Relaxed structures from a DFT study of P substituting for Al at the Σ9 (221)[1-10] symmetric tilt grain boundary in CsCl-type RuAl

They can include metastable forms and reference structures, such as a clean host or a free molecule. Learned potentials proposed many of the starting structures, and made any amorphous part.

A bicrystal and its third vector (Al71PRu72), relaxed in r2SCAN:
144
Lattice="6.328 6.328 0.0001 -6.328 6.328 0 0.0002 0.0001 24.4106" pbc="T T T"
Al 0 2.816 0
Ru -2.109 4.213 0
Ru 2.109 4.213 0
Al -4.219 5.722 0
Al 0 5.723 0
Al 4.219 5.722 0
Al -2.11 9.145 0
Al 2.11 9.145 0
Ru 0 10.54 0
Ru -4.218 7.876 1.265
Ru 0 7.877 1.266
Ru 4.219 7.876 1.265
Al -2.109 6.27 1.668
Al 2.11 6.27 1.668
Al 0 12.597 1.669
Ru -4.219 4.907 2.189
Ru 0.001 4.908 2.188
Ru 4.22 4.907 2.189
Al -2.109 3.625 2.647
Al 2.11 3.625 2.647
Al 0.001 9.952 2.651
Ru 0.001 2.117 2.936
Ru -2.109 8.445 2.937
Ru 2.11 8.445 2.937
Al -4.218 7.011 3.681
Al 0.001 7.012 3.683
Al 4.219 7.011 3.681
Ru -2.109 5.638 4.163
Ru 2.11 5.638 4.163
Ru 0 11.966 4.166
Al 0 4.197 4.643
Al -2.108 10.523 4.645
Al 2.109 10.523 4.645
Ru -2.109 2.82 5.087
Ru 2.11 2.82 5.087
Ru 0.001 9.146 5.094
Al 0 1.448 5.553
Al -2.109 7.777 5.554
Al 2.11 7.777 5.554
Ru -4.218 6.331 6.106
Ru 0.001 6.333 6.11
Ru 4.219 6.331 6.106
Al -2.109 4.886 6.657
Al 2.11 4.886 6.657
Al 0.001 11.215 6.664
Ru 0.001 3.512 7.115
Ru -2.107 9.841 7.123
Ru 2.108 9.841 7.123
Al -2.111 2.135 7.564
Al 2.112 2.135 7.564
Al 0.001 8.468 7.586
Ru 0.001 0.704 8.053
Ru -2.1 7.026 8.052
Ru 2.101 7.026 8.052
Al 0.001 5.647 8.532
Al -4.22 5.652 8.53
Al 4.222 5.652 8.53
Ru -2.108 4.206 9.251
Ru 2.109 4.206 9.251
Ru 0.001 10.536 9.272
Al 0.001 2.728 9.573
Al -2.089 9.03 9.567
Al 2.091 9.03 9.567
Ru -4.215 7.763 10.024
Ru 4.217 7.763 10.024
Ru 0.001 7.706 10.139
Al 0.001 0.063 10.539
Al -2.144 6.361 10.519
Al 2.146 6.361 10.519
Ru -4.206 4.781 10.945
Ru 4.207 4.781 10.945
Ru 0.001 4.851 10.955
Ru 0.001 2.137 12.206
Al -2.128 3.49 12.202
Al 2.13 3.49 12.202
Al -4.213 6.94 12.206
P 0.001 6.895 12.205
Al 4.214 6.94 12.206
Ru -2.023 8.391 12.205
Ru 2.024 8.391 12.205
Al 0.001 9.955 12.21
Ru -4.205 4.781 13.466
Ru 4.206 4.781 13.466
Ru 0.001 4.851 13.457
Al 0.001 0.062 13.873
Al -2.144 6.362 13.891
Al 2.145 6.362 13.891
Ru 0.001 7.707 14.271
Ru -4.215 7.763 14.387
Ru 4.217 7.763 14.387
Al 0.001 2.728 14.838
Al -2.089 9.031 14.844
Al 2.09 9.031 14.844
Ru 0.001 10.536 15.14
Ru -2.107 4.206 15.159
Ru 2.108 4.206 15.159
Al 0.001 5.647 15.879
Al -4.22 5.652 15.881
Al 4.222 5.652 15.881
Ru 0.001 0.704 16.358
Ru -2.1 7.026 16.359
Ru 2.101 7.026 16.359
Al -2.111 2.136 16.847
Al 2.113 2.135 16.847
Al 0.001 8.468 16.825
Ru 0.001 3.512 17.296
Ru -2.107 9.841 17.288
Ru 2.109 9.841 17.288
Al 0.001 11.215 17.747
Al -2.109 4.886 17.754
Al 2.11 4.886 17.754
Ru -4.218 6.331 18.305
Ru 0.001 6.333 18.301
Ru 4.219 6.331 18.305
Al 0.001 1.448 18.858
Al -2.109 7.778 18.857
Al 2.11 7.778 18.857
Ru -2.109 2.82 19.324
Ru 2.111 2.82 19.324
Ru 0.001 9.146 19.317
Al 0.001 4.197 19.768
Al -2.107 10.523 19.766
Al 2.109 10.523 19.766
Ru -2.108 5.638 20.247
Ru 2.11 5.638 20.248
Ru 0.001 11.966 20.245
Al -4.218 7.011 20.73
Al 0.001 7.012 20.729
Al 4.22 7.011 20.73
Ru 0.001 2.117 21.475
Ru -2.109 8.445 21.474
Ru 2.11 8.445 21.474
Al -2.109 3.625 21.764
Al 2.11 3.625 21.764
Al 0.001 9.952 21.76
Ru -4.218 4.908 22.222
Ru 0.001 4.908 22.222
Ru 4.22 4.908 22.222
Al -2.109 6.27 22.743
Al 2.11 6.27 22.743
Al 0.001 12.597 22.742
Ru -4.218 7.876 23.146
Ru 0.001 7.877 23.145
Ru 4.219 7.876 23.146

A bicrystal and its third vector (Al23PRu24), relaxed in r2SCAN:
48
Lattice="4.2186 0 0 2.1093 6.328 0.0001 0 0.0003 24.3706" pbc="T T T"
Al 4.218 2.825 0.002
Ru 2.109 4.215 0
Al 4.218 5.726 0
Ru 2.108 1.551 1.266
Al 2.109 6.269 1.671
Ru 4.218 4.908 2.186
Al 2.109 3.627 2.65
Ru 4.218 2.117 2.933
Al 2.109 0.683 3.683
Ru 2.109 5.638 4.162
Al 4.218 4.198 4.644
Ru 2.109 2.821 5.088
Al 4.218 1.447 5.555
Ru 2.109 0.007 6.107
Al 2.109 4.892 6.658
Ru 4.218 3.512 7.115
Al 2.109 2.134 7.575
Ru 4.218 0.709 8.064
Al 4.219 5.654 8.523
Ru 2.11 4.193 9.233
Al 4.219 2.713 9.57
Ru 2.109 1.399 10.148
Al 4.22 0.01 10.494
Ru 4.22 4.839 10.939
P 2.122 0.553 12.186
Ru 4.216 2.033 12.185
Al 2.11 3.543 12.188
Ru 4.22 4.841 13.431
Al 4.22 0.011 13.877
Ru 2.109 1.402 14.223
Al 4.219 2.715 14.801
Ru 2.11 4.195 15.138
Al 4.219 5.656 15.847
Ru 4.219 0.711 16.307
Al 2.11 2.136 16.796
Ru 4.219 3.514 17.257
Al 2.11 4.894 17.714
Ru 2.109 0.009 18.264
Al 4.219 1.449 18.816
Ru 2.109 2.823 19.283
Al 4.219 4.2 19.727
Ru 2.109 5.64 20.209
Al 2.109 0.685 20.688
Ru 4.219 2.119 21.438
Al 2.109 3.629 21.722
Ru 4.218 4.91 22.185
Al 2.109 6.271 22.701
Ru 2.109 1.553 23.105
